Relaxed structures: Ba2NaO3

In Ba2NaO3, a fraction x of the Na atoms was replaced by Cu. Every composition used one cell of 12 atoms with 2 of these sites, and the atoms and the lattice relaxed.

Ba2NaO3 (Immm), relaxed in vdW-DF3-opt2 (Quantum ESPRESSO):
{"group": "Immm", "cell": {"a": 3.663, "b": 4.343, "c": 14.052}, "sites": [["Ba", "4i", 0, 0, 0.352], ["Na", "2a", 0, 0, 0], ["O", "2d", 0, 0.5, 0], ["O", "4i", 0, 0, 0.1682]]}

Ba4NaCuO6 (C2/m), relaxed in PBEsol (our DFT code):
{"group": "C2/m", "cell": {"a": 5.543, "b": 13.493, "c": 5.549, "beta": 96.39}, "sites": [["Ba", "4g", 0, 0.3505, 0], ["Ba", "4h", 0, 0.146, 0.5], ["Cu", "2a", 0, 0, 0], ["Na", "2d", 0, 0.5, 0.5], ["O", "4g", 0, 0.1397, 0], ["O", "4h", 0, 0.3312, 0.5], ["O", "4i", 0.2396, 0, 0.7977]]}

Ba4NaCuO6 (C2/m), relaxed in vdW-DF3-opt2 (Quantum ESPRESSO):
{"group": "C2/m", "cell": {"a": 5.598, "b": 13.643, "c": 5.599, "beta": 96.28}, "sites": [["Ba", "4g", 0, 0.3504, 0], ["Ba", "4h", 0, 0.1457, 0.5], ["Cu", "2a", 0, 0, 0], ["Na", "2d", 0, 0.5, 0.5], ["O", "4g", 0, 0.14, 0], ["O", "4h", 0, 0.3322, 0.5], ["O", "4i", 0.2383, 0, 0.7957]]}

Ba4NaCuO6 (C2/m), relaxed in HSE06 (our DFT code):
{"group": "C2/m", "cell": {"a": 5.576, "b": 13.687, "c": 5.573, "beta": 96.21}, "sites": [["Ba", "4g", 0, 0.3524, 0], ["Ba", "4h", 0, 0.1471, 0.5], ["Cu", "2a", 0, 0, 0], ["Na", "2d", 0, 0.5, 0.5], ["O", "4g", 0, 0.1371, 0], ["O", "4h", 0, 0.3321, 0.5], ["O", "4i", 0.2371, 0, 0.7981]]}
